Relaxed crystal structures

BeCdSn2P4 (I-4), relaxed in HSE06:
{"group": "I-4", "cell": {"a": 5.63, "c": 11.323}, "sites": [["Be", "2a", 0, 0, 0], ["Cd", "2c", 0, 0.5, 0.25], ["Sn", "2b", 0, 0, 0.5], ["Sn", "2d", 0, 0.5, 0.75], ["P", "8g", 0.2228, 0.2287, 0.8861]]}

BeCdSn2P4 (I-42m), relaxed in HSE06:
{"group": "I-42m", "cell": {"a": 5.672, "c": 11.107}, "sites": [["Be", "2a", 0, 0, 0], ["Cd", "2b", 0, 0, 0.5], ["Sn", "4d", 0, 0.5, 0.25], ["P", "8i", 0.2226, 0.2226, 0.1135]]}

BeCdGe2P4 (I-42m), relaxed in HSE06:
{"group": "I-42m", "cell": {"a": 5.397, "c": 10.827}, "sites": [["Be", "2a", 0, 0, 0], ["Cd", "2b", 0, 0, 0.5], ["Ge", "4d", 0, 0.5, 0.25], ["P", "8i", 0.2233, 0.2233, 0.1233]]}

BeCdSi2P4 (I-42m), relaxed in HSE06:
{"group": "I-42m", "cell": {"a": 5.27, "c": 10.764}, "sites": [["Be", "2a", 0, 0, 0], ["Cd", "2b", 0, 0, 0.5], ["Si", "4d", 0, 0.5, 0.25], ["P", "8i", 0.2227, 0.2227, 0.1288]]}
